Relaxed structures from a DFT study of a W vacancy in a stack of amorphous Al2O3 between W(110) electrodes with 6.2 more O per nm²

They can include metastable forms and reference structures, such as a clean host or a free molecule. Learned potentials proposed many of the starting structures, and made any amorphous part.

A periodic cell (Al66O113W79), relaxed in r2SCAN:
258
Lattice="10.3903 0 0 -0.9665 10.9352 0 0.2203 -0.4904 27.9733" pbc="T T T"
W 0.659 0.287 0.01
W 0.178 5.753 0.011
W 5.213 6.99 0.048
W 5.054 9.631 0.02
W 3.166 2.257 0.139
W 0.543 2.886 0.071
W 5.674 4.192 0.095
W 2.672 7.669 0.085
W 4.622 0.514 2.218
W 1.975 1.208 2.245
W 9.669 1.915 2.198
W 7.048 2.563 2.229
W 4.36 3.265 2.25
W 1.698 3.967 2.205
W 9.433 4.646 2.186
W 6.789 5.293 2.204
W 1.459 6.691 2.215
W 9.223 7.374 2.178
W 6.554 8.031 2.159
W 1.236 9.42 2.186
W 8.97 10.1 2.15
W 6.29 10.755 2.16
W 4.119 5.985 2.269
W 3.884 8.722 2.267
W 0.747 0.181 4.448
W 8.483 0.871 4.445
W 0.254 5.65 4.45
W 7.995 6.333 4.425
W 0.008 8.398 4.432
W 7.758 9.074 4.407
W 5.09 9.753 4.443
W 5.813 1.56 4.47
W 3.153 2.234 4.489
W 0.504 2.924 4.461
W 8.227 3.617 4.475
W 5.583 4.283 4.493
W 2.922 4.971 4.48
W 5.342 7.002 4.464
W 2.655 7.716 4.486
W 2.423 10.449 4.481
W 9.242 7.341 6.637
W 6.548 8.051 6.603
W 6.3 10.803 6.644
W 9.656 1.892 6.671
W 7.007 2.595 6.722
W 1.669 3.972 6.742
W 9.444 4.618 6.727
W 4.129 5.999 6.732
W 1.479 6.669 6.708
W 3.873 8.761 6.681
W 8.967 10.114 6.683
W 4.61 0.548 6.76
W 1.951 1.21 6.764
W 4.356 3.284 6.754
W 6.81 5.308 6.751
W 1.245 9.446 6.759
W 0.005 8.3 8.696
W 7.946 6.43 8.828
W 5.411 7.185 8.8
W 7.841 9.047 8.766
W 5.266 9.76 8.781
W 8.441 0.961 8.922
W 5.716 1.605 8.931
W 3.088 2.262 8.868
W 0.413 2.929 8.877
W 8.203 3.566 9.026
W 2.936 5.018 8.962
W 2.663 7.665 8.971
W 0.683 0.238 9.06
W 5.548 4.249 9.078
W 2.403 10.357 9.099
O 6.771 0.445 10.245
O 1.869 3.557 10.219
O 9.311 9.424 10.193
O 9.728 3.982 10.321
O 2.196 6.318 10.334
O 6.606 6.287 10.344
O 1.995 -0.138 10.55
O 9.872 1.131 10.521
O 4.187 1.249 10.453
O 4.189 4.616 10.52
O 6.974 3.67 10.617
O 2.682 8.955 10.806
Al 4.372 8.333 10.967
Al 0.631 4.076 11.521
Al 6.875 -0.055 11.92
Al 8.745 9.485 11.893
Al 1.2 9.608 11.882
O 8.237 7.832 12.041
Al 4.202 5.277 12.105
O 4.896 6.934 12.107
Al 4.056 1.102 12.235
Al 6.823 6.683 12.152
O 5.218 9.304 12.18
O 7.569 10.699 12.286
Al 9.751 1.267 12.383
Al 7.271 3.826 12.433
O 0.683 7.952 12.419
O 0.728 2.597 12.527
O 0.427 5.511 12.523
O 8.052 5.438 12.603
O 8.331 2.385 12.71
O 5.498 4.317 12.716
Al 9.474 6.674 12.735
O -0.351 10.337 12.779
O 5.727 0.855 12.934
O 2.354 10.548 12.921
O 3.527 2.557 13.138
Al 1.786 6.746 13.156
O 2.922 5.375 13.288
Al 4.989 8.213 13.613
O 3.197 8.075 13.763
Al 1.873 2.54 13.857
O 6.435 7.204 13.999
Al 5.001 3.354 14.152
O 9.787 1.039 14.252
O 6.879 3.472 14.348
O 9.266 7.302 14.44
Al 2.443 9.529 14.415
Al 8.345 2.06 14.53
Al 0.679 -0.135 14.748
Al 5.74 0.307 14.682
O 5.358 9.531 14.801
O 2.014 1.1 14.872
O 1.47 6.563 14.992
O 0.818 9.252 14.967
O 1.51 3.72 15.14
O 4.851 1.867 15.227
Al 2.57 5.159 15.236
Al 7.69 7.29 15.239
O 4.23 4.446 15.363
O 7.153 1.069 15.496
O 9.01 3.395 15.544
Al 0.231 7.678 15.541
O 3.268 10.539 15.59
Al 7.553 4.334 15.768
Al 3.328 1.082 16.077
O 7.908 5.93 16.321
Al 0.158 3.565 16.36
O 7.36 8.644 16.356
Al 5.67 9.125 16.518
O -0.759 10.513 16.462
Al 6.112 1.986 16.729
O 6.304 3.725 16.792
Al 4.624 4.246 17.127
O 9.762 7.769 17.113
O 4.493 8.006 17.112
O 0.148 5.1 17.228
O 2.82 5.296 17.166
Al 8.744 9.259 17.33
O 0.291 2.289 17.439
O 4.361 2.295 17.502
O 2.447 0.641 17.571
Al 0.554 0.681 17.925
Al 9.098 6.106 17.933
O 5.367 10.205 17.912
Al 3.74 6.709 18.029
O 7.106 1.696 18.121
O 5.182 5.597 18.18
O 2.421 8.282 18.372
Al 1.452 5.26 18.539
O 8.237 10.503 18.457
Al 3.894 9.327 18.601
O 8.193 4.566 18.672
Al 3.538 1.303 18.766
Al 7.644 0.217 18.932
O 7.828 6.951 19.078
Al 7.692 2.962 19.235
Al 6.621 5.398 19.255
O 0.222 6.434 19.267
Al 1.014 8.065 19.433
O 2.91 6.051 19.512
O 4.199 -0.121 19.623
O -0.04 9.379 19.64
O 0.973 1.083 19.74
O 6.078 3.612 19.758
O 0.928 4.097 19.795
O 4.581 8.277 19.92
O 3.321 2.567 19.956
O 8.499 1.661 20.079
Al 1.568 2.599 20.383
O 6.183 10.55 20.608
Al 0.889 -0.321 20.839
Al -0.173 5.236 20.833
Al 3.368 7.194 20.77
Al 7.866 7.159 20.864
Al 4.823 3.186 20.956
O 6.478 6.011 20.986
O 1.804 7.98 21.075
Al 5.51 9.038 21.284
Al 4.025 0.069 21.445
O 9.018 4.118 21.422
Al 8.336 0.671 21.489
O 9.466 6.825 21.511
O 3.93 4.548 21.781
O 9.813 -0.273 21.873
O 2.273 0.176 21.93
O 4.836 1.614 21.88
O 7.173 8.481 21.866
O 1.141 5.569 22.029
O 4.016 9.665 22.146
O 1.65 2.766 22.156
O 4.37 7.148 22.247
O 6.169 3.764 22.351
Al 5.394 5.548 22.38
Al 0.72 7.326 22.366
Al 2.317 4.387 22.506
Al 7.925 3.514 22.553
O 7.606 1.736 22.687
Al 8.481 9.163 23.108
O -0.106 8.68 23.192
Al 5.894 2.051 23.286
Al 1.523 1.338 23.387
Al 3.626 8.427 23.495
O 2.154 7.265 23.733
O 5.915 5.866 24.066
O 0.016 2.163 24.215
O 2.563 4.544 24.247
O 7.578 10.437 24.163
O 5.706 0.52 24.263
O 3.078 1.656 24.279
O 8.036 3.834 24.314
O 8.135 7.806 24.352
O 5.285 8.659 24.37
O 2.546 9.677 24.401
O 0.938 -0.062 24.456
O 5.275 3.155 24.644
O -0.105 5.355 24.672
Al 0.789 9.265 24.741
Al 5.941 10.291 24.834
Al 4.066 0.322 24.913
Al 9.712 3.638 24.937
Al 1.584 6.035 24.922
Al 6.498 7.342 24.91
Al 3.531 3.25 24.994
Al 9.755 0.588 25.097
Al 6.492 4.501 25.205
Al 9.206 6.719 25.366
O 0.391 7.623 25.58
O 7.658 5.857 25.875
O 8.669 1.6 26.187
O 6.873 -0.326 26.611
O 2.765 3.043 26.566
O 5.145 4.913 26.553
O 2.167 5.772 26.607
O 6.334 7.945 26.645
O 1.038 9.699 26.642
O 8.776 10.222 26.564
O 4.26 0.519 26.66
O 10.185 3.626 26.686
W 0.229 7.888 27.741
W 8.636 0.387 27.882
W 8.357 2.961 27.852
W 3.21 4.499 27.95
W 8.216 5.805 27.91
W 8.108 8.463 27.932
W 5.945 1.041 27.961
W 2.644 9.799 27.97

A periodic cell (Al66O113W79), relaxed in r2SCAN:
258
Lattice="10.3903 0 0 -0.9665 10.9352 0 0.2203 -0.4904 27.9733" pbc="T T T"
W 0.671 0.318 0.019
W 5.737 1.558 0
W 0.196 5.791 0.019
W 5.064 9.662 0.022
W 2.434 10.331 0
W 3.182 2.289 0.146
W 0.561 2.922 0.078
W 5.686 4.224 0.102
W 5.234 7.021 0.052
W 2.689 7.708 0.085
W 4.634 0.551 2.231
W 9.682 1.947 2.21
W 7.064 2.594 2.235
W 1.712 4 2.204
W 9.448 4.683 2.192
W 6.808 5.323 2.206
W 1.473 6.728 2.211
W 9.238 7.414 2.183
W 6.569 8.063 2.16
W 1.245 9.457 2.196
W 8.983 10.141 2.158
W 6.303 10.789 2.169
W 1.995 1.242 2.26
W 4.375 3.301 2.257
W 4.131 6.024 2.272
W 3.892 8.767 2.269
W 0.268 5.689 4.44
W 8.006 6.373 4.425
W 5.359 7.047 4.449
W 0.029 8.451 4.438
W 7.766 9.116 4.409
W 5.112 9.787 4.445
W 0.755 0.225 4.458
W 8.496 0.904 4.455
W 5.824 1.598 4.486
W 3.164 2.285 4.499
W 0.52 2.965 4.468
W 8.247 3.65 4.478
W 5.607 4.316 4.493
W 2.942 5.016 4.48
W 2.671 7.762 4.482
W 2.43 10.492 4.517
W 9.243 7.377 6.623
W 6.573 8.071 6.628
W 7.274 -0.096 6.664
W 9.666 1.933 6.676
W 1.698 4.023 6.725
W 9.466 4.659 6.739
W 6.811 5.331 6.715
W 4.148 6.038 6.713
W 1.473 6.763 6.654
W 3.901 8.813 6.661
W 8.988 10.155 6.689
W 4.637 0.591 6.751
W 1.989 1.252 6.777
W 7.03 2.622 6.751
W 4.387 3.323 6.792
W 1.226 9.487 6.823
W 7.866 9.044 8.728
W 8.013 6.318 8.826
W 5.37 7.221 8.803
W 2.755 7.798 8.842
W 5.291 9.843 8.82
W 3.159 2.34 8.89
W 0.466 2.955 8.861
W 2.868 5.143 8.902
W 0.726 0.338 9.01
W 8.507 0.837 8.976
W 8.244 3.532 8.993
W 5.814 1.757 9.119
W 5.537 4.409 9.106
W -0.073 7.493 9.052
W 2.504 10.482 9.052
O 1.44 6.459 9.857
O 9.518 9.118 10.047
O 1.864 3.63 10.216
O 6.82 0.439 10.325
O 6.53 6.146 10.271
O 2.029 -0.179 10.45
O 9.703 3.706 10.397
O 4.218 1.34 10.529
O 6.777 3.366 10.542
O 4.074 4.789 10.519
O 9.795 0.692 10.625
O 2.642 8.893 10.737
Al 4.349 8.325 10.958
Al 0.608 3.977 11.551
Al 8.712 9.493 11.689
Al 1.168 9.569 11.808
Al 6.863 -0.094 11.995
O 8.232 7.795 11.952
Al 6.825 6.648 12.089
O 4.918 6.908 12.107
Al 4.226 5.248 12.152
O 5.109 9.302 12.206
Al 4.05 1.074 12.276
Al 9.745 1.109 12.427
Al 7.233 3.71 12.39
O 0.709 7.893 12.402
O 7.513 10.538 12.434
O 0.722 2.487 12.532
O 0.423 5.447 12.508
O 8.01 5.351 12.496
O 8.312 2.272 12.698
O 5.467 4.196 12.685
Al 9.468 6.634 12.661
O -0.381 10.289 12.68
O 2.322 10.497 12.87
O 5.707 0.833 12.996
O 3.506 2.504 13.2
Al 1.773 6.71 13.215
O 2.92 5.351 13.295
Al 4.99 8.178 13.618
O 3.189 8.017 13.772
Al 1.846 2.476 13.877
O 6.45 7.17 13.973
Al 4.99 3.284 14.176
O 9.771 0.958 14.285
O 6.873 3.416 14.326
O 9.261 7.23 14.389
Al 2.407 9.479 14.359
Al 8.334 2.002 14.532
Al 5.731 0.255 14.727
Al 0.654 -0.212 14.765
O 5.361 9.487 14.823
O 1.984 1.02 14.861
O 0.781 9.191 14.921
O 1.456 6.505 15.016
O 1.513 3.665 15.157
Al 7.696 7.262 15.215
O 4.828 1.812 15.297
Al 2.573 5.108 15.267
O 4.239 4.407 15.373
O 7.142 1.039 15.522
O 9.022 3.365 15.5
Al 0.203 7.619 15.519
O 3.229 10.468 15.549
Al 7.566 4.308 15.725
Al 3.299 0.996 16.045
O 7.918 5.9 16.297
O 7.382 8.614 16.35
Al 0.145 3.525 16.368
Al 5.694 9.092 16.534
O -0.715 10.456 16.499
Al 6.124 1.971 16.769
O 6.339 3.709 16.773
Al 4.66 4.213 17.144
O 9.761 7.723 17.096
O 4.519 7.978 17.129
O 0.152 5.06 17.233
O 2.826 5.282 17.174
O 0.241 2.238 17.434
Al 8.755 9.215 17.351
O 2.476 0.673 17.577
O 4.431 2.348 17.585
Al 0.555 0.649 17.948
Al 9.104 6.078 17.927
O 5.37 10.201 17.907
Al 3.758 6.687 18.035
O 7.139 1.689 18.143
O 5.198 5.573 18.189
O 2.434 8.285 18.373
Al 1.461 5.248 18.539
O 8.237 10.47 18.463
Al 3.904 9.323 18.613
O 8.211 4.559 18.683
Al 3.575 1.328 18.774
Al 7.657 0.205 18.947
O 7.843 6.948 19.073
Al 7.724 2.955 19.259
Al 6.638 5.386 19.266
O 0.238 6.428 19.259
Al 1.03 8.06 19.433
O 2.922 6.049 19.518
O 4.215 -0.112 19.626
O -0.023 9.381 19.629
O 0.983 1.076 19.746
O 6.109 3.606 19.781
O 0.937 4.088 19.797
O 4.593 8.279 19.929
O 3.329 2.567 19.983
O 8.532 1.649 20.096
Al 1.577 2.592 20.396
O 6.19 10.549 20.622
Al 0.905 -0.328 20.847
Al -0.161 5.237 20.833
Al 3.381 7.195 20.775
Al 7.88 7.164 20.862
Al 4.837 3.193 20.969
O 6.492 6.016 20.989
O 1.816 7.981 21.074
Al 5.517 9.033 21.299
Al 4.039 0.08 21.449
O 9.023 4.122 21.419
Al 8.346 0.668 21.507
O 9.481 6.83 21.504
O 3.943 4.56 21.789
O 9.827 -0.278 21.877
O 2.287 0.183 21.933
O 4.851 1.622 21.892
O 7.188 8.482 21.869
O 1.151 5.572 22.029
O 1.657 2.774 22.167
O 4.391 7.163 22.249
O 4.023 9.673 22.152
O 6.18 3.775 22.367
Al 5.41 5.558 22.388
Al 0.732 7.33 22.368
Al 2.329 4.394 22.513
Al 7.937 3.524 22.562
O 7.618 1.747 22.696
Al 8.495 9.173 23.113
O -0.09 8.688 23.191
Al 5.906 2.064 23.299
Al 1.532 1.351 23.396
Al 3.637 8.44 23.502
O 2.171 7.273 23.73
O 5.929 5.883 24.071
O 0.027 2.181 24.224
O 7.587 10.454 24.164
O 5.716 0.532 24.27
O 3.086 1.669 24.29
O 8.049 3.852 24.321
O 2.573 4.557 24.255
O 8.152 7.827 24.358
O 5.298 8.673 24.374
O 2.556 9.689 24.409
O 0.943 -0.05 24.453
O 5.285 3.169 24.658
O -0.092 5.376 24.677
Al 0.798 9.282 24.744
Al 5.952 10.305 24.842
Al 4.078 0.336 24.92
Al 9.725 3.658 24.947
Al 1.597 6.054 24.927
Al 6.515 7.358 24.918
Al 3.54 3.264 25.004
Al 9.763 0.607 25.102
Al 6.504 4.52 25.214
Al 9.223 6.743 25.377
O 0.411 7.644 25.583
O 7.67 5.884 25.878
O 8.683 1.629 26.193
O 6.886 -0.297 26.617
O 2.767 3.07 26.577
O 5.156 4.941 26.557
O 2.182 5.804 26.613
O 6.35 7.98 26.648
O 1.044 9.729 26.645
O 8.787 10.255 26.568
O 4.272 0.551 26.664
O 10.201 3.656 26.694
W 0.243 7.925 27.75
W 8.651 0.421 27.888
W 8.372 2.995 27.858
W 8.228 5.832 27.915
W 8.122 8.496 27.938
W 3.228 4.534 27.954

A periodic cell (Al66O113W79), relaxed in r2SCAN:
258
Lattice="10.3903 0 0 -0.9665 10.9352 0 0.2203 -0.4904 27.9733" pbc="T T T"
W 0.657 0.251 0.012
W 5.725 1.489 -0.002
W 0.175 5.717 0.018
W 5.048 9.595 0.018
W 3.166 2.222 0.142
W 0.542 2.848 0.074
W 5.67 4.154 0.102
W 5.212 6.951 0.052
W 2.673 7.632 0.086
W 8.965 10.056 2.143
W 4.62 0.471 2.222
W 1.973 1.163 2.247
W 9.666 1.869 2.207
W 7.044 2.518 2.232
W 1.695 3.92 2.208
W 9.428 4.597 2.195
W 6.788 5.239 2.207
W 1.456 6.64 2.211
W 9.216 7.323 2.185
W 6.549 7.983 2.159
W 1.228 9.376 2.187
W 6.287 10.707 2.159
W 4.355 3.221 2.255
W 4.116 5.938 2.28
W 3.877 8.677 2.261
W 8.474 0.828 4.437
W 7.986 6.282 4.435
W 0.005 8.34 4.419
W 7.749 9.025 4.398
W 5.091 9.702 4.436
W 0.742 0.134 4.453
W 5.803 1.509 4.464
W 3.143 2.182 4.492
W 0.498 2.874 4.474
W 8.223 3.562 4.49
W 5.578 4.226 4.51
W 2.913 4.916 4.491
W 0.255 5.585 4.455
W 5.334 6.941 4.451
W 2.646 7.662 4.485
W 2.415 10.393 4.477
W 9.239 7.272 6.613
W 6.549 7.992 6.617
W 3.883 8.68 6.64
W 8.952 10.059 6.633
W 6.271 10.769 6.626
W 4.599 0.508 6.733
W 9.654 1.826 6.704
W 7.009 2.541 6.744
W 9.446 4.569 6.747
W 4.124 5.945 6.735
W 1.465 6.619 6.705
W 1.228 9.373 6.742
W 1.928 1.154 6.772
W 4.348 3.223 6.764
W 1.671 3.889 6.773
W 6.794 5.259 6.759
W 7.79 8.99 8.648
W 5.388 7.16 8.835
W -0.067 8.292 8.766
W 5.208 9.752 8.777
W 8.49 0.803 8.928
W 0.36 2.858 8.934
W 7.975 6.389 8.866
W 2.671 7.587 8.935
W 2.45 10.287 8.882
W 0.634 0.064 9.027
W 5.697 1.558 8.997
W 3.093 2.135 9.041
W 8.197 3.592 9.001
W 5.487 4.204 9.03
W 2.846 4.916 8.974
O 2.309 0.443 10.232
O 6.807 0.417 10.251
O 1.857 3.502 10.275
O 9.717 3.991 10.342
O 2.053 6.28 10.258
O 6.649 6.352 10.371
O 10.007 1.242 10.458
O 4.193 4.713 10.496
O 4.468 1.725 10.641
O 6.947 3.651 10.567
O -0.277 9.446 10.573
O 2.579 8.976 10.715
Al 4.304 8.387 10.97
Al 0.618 4.114 11.544
Al 1.149 9.651 11.75
Al 6.92 -0.034 11.94
Al 8.877 9.532 11.885
O 8.294 7.902 12.019
Al 4.239 5.309 12.114
O 4.908 6.976 12.111
O 8.614 -0.207 12.181
Al 6.862 6.759 12.156
O 5.207 9.344 12.17
Al 4.119 1.19 12.271
Al 9.805 1.294 12.401
Al 7.287 3.859 12.401
O 0.453 5.552 12.544
O 0.724 8.012 12.53
O 0.73 2.649 12.573
O 8.072 5.483 12.579
O 8.344 2.407 12.69
O 5.518 4.323 12.709
Al 9.519 6.732 12.743
O -0.307 10.501 12.812
O 2.339 10.604 12.79
O 5.778 0.867 12.982
O 3.553 2.602 13.213
Al 1.821 6.792 13.209
O 2.957 5.42 13.3
Al 5.006 8.253 13.613
O 3.211 8.13 13.732
Al 1.893 2.594 13.881
O 6.473 7.257 13.986
Al 5.03 3.39 14.18
O 9.755 1.063 14.275
Al 2.399 9.591 14.298
O 6.908 3.506 14.352
Al 8.34 2.106 14.528
O 9.288 7.333 14.453
Al 5.77 0.323 14.712
Al 0.676 -0.078 14.763
O 5.399 9.551 14.819
O 2.011 1.147 14.883
O 1.514 6.612 15.033
O 0.815 9.315 14.971
O 1.534 3.771 15.159
Al 7.714 7.323 15.249
O 4.878 1.896 15.273
Al 2.603 5.197 15.269
O 4.268 4.49 15.387
O 7.174 1.105 15.519
O 9.036 3.426 15.55
O 3.255 10.559 15.489
Al 0.259 7.731 15.55
Al 7.582 4.367 15.776
Al 3.346 1.086 16.049
O 7.927 5.963 16.332
Al 0.18 3.599 16.367
O 7.387 8.668 16.375
Al 5.695 9.138 16.535
O -0.742 10.554 16.491
Al 6.142 2.019 16.755
O 6.343 3.758 16.805
O 9.791 7.8 17.126
O 4.518 8.019 17.13
Al 4.657 4.261 17.152
O 0.163 5.126 17.241
O 2.838 5.315 17.188
O 0.35 2.327 17.447
Al 8.768 9.286 17.354
O 4.412 2.355 17.549
O 2.505 0.664 17.566
Al 0.608 0.717 17.923
Al 9.118 6.132 17.944
O 5.361 10.237 17.91
Al 3.758 6.724 18.047
O 7.136 1.719 18.143
O 5.201 5.614 18.205
O 2.439 8.292 18.387
O 8.232 10.499 18.486
Al 1.467 5.272 18.551
Al 3.907 9.341 18.611
O 8.22 4.583 18.695
Al 3.586 1.331 18.768
Al 7.652 0.231 18.944
O 7.841 6.966 19.091
Al 7.723 2.979 19.263
Al 6.642 5.408 19.269
O 0.235 6.444 19.282
Al 1.028 8.072 19.441
O 2.923 6.061 19.529
O 4.216 -0.107 19.631
O -0.027 9.385 19.639
O 0.993 1.088 19.736
O 6.102 3.622 19.778
O 0.94 4.104 19.805
O 4.594 8.289 19.931
O 3.336 2.574 19.974
O 8.524 1.671 20.103
Al 1.583 2.604 20.386
O 6.189 10.562 20.619
Al 0.895 -0.315 20.835
Al -0.167 5.236 20.839
Al 3.379 7.208 20.779
Al 7.876 7.167 20.874
Al 4.839 3.189 20.968
O 6.492 6.018 21.002
O 1.812 7.987 21.088
Al 5.52 9.05 21.293
Al 4.032 0.071 21.45
O 9.024 4.118 21.433
Al 8.351 0.67 21.501
O 9.473 6.825 21.522
O 3.939 4.546 21.795
O 9.829 -0.275 21.882
O 2.278 0.173 21.933
O 4.846 1.613 21.889
O 7.182 8.489 21.876
O 1.145 5.565 22.04
O 1.654 2.761 22.162
O 4.021 9.665 22.155
O 4.377 7.147 22.256
O 6.177 3.761 22.364
Al 5.402 5.546 22.386
Al 0.728 7.321 22.373
Al 2.323 4.382 22.512
Al 7.931 3.506 22.56
O 7.614 1.729 22.7
Al 8.49 9.153 23.116
O -0.102 8.666 23.208
Al 5.902 2.042 23.294
Al 1.527 1.323 23.387
Al 3.63 8.419 23.499
O 2.162 7.253 23.745
O 5.916 5.856 24.076
O 0.018 2.143 24.219
O 7.585 10.423 24.167
O 5.712 0.51 24.271
O 3.083 1.64 24.279
O 8.038 3.816 24.324
O 2.566 4.529 24.256
O 8.137 7.788 24.36
O 5.29 8.651 24.375
O 2.55 9.662 24.407
O 0.948 -0.078 24.466
O 5.277 3.139 24.651
O -0.102 5.331 24.679
Al 0.795 9.245 24.75
Al 5.947 10.282 24.835
Al 4.071 0.308 24.913
Al 9.716 3.618 24.939
Al 1.585 6.019 24.928
Al 6.496 7.334 24.91
Al 3.532 3.232 24.998
Al 9.764 0.568 25.102
Al 6.492 4.486 25.206
Al 9.208 6.696 25.367
O 0.397 7.591 25.584
O 7.67 5.825 25.886
O 8.666 1.565 26.193
O 6.877 -0.361 26.616
O 2.76 3.007 26.57
O 5.149 4.879 26.556
O 2.163 5.734 26.617
O 6.326 7.903 26.65
O 1.035 9.665 26.644
O 8.777 10.188 26.565
O 4.258 0.488 26.662
O 10.178 3.591 26.692
W 0.231 7.851 27.746
W 8.632 0.347 27.884
W 8.36 2.919 27.855
W 8.214 5.762 27.917
W 8.109 8.422 27.937
W 3.212 4.459 27.954
W 2.644 9.767 27.968
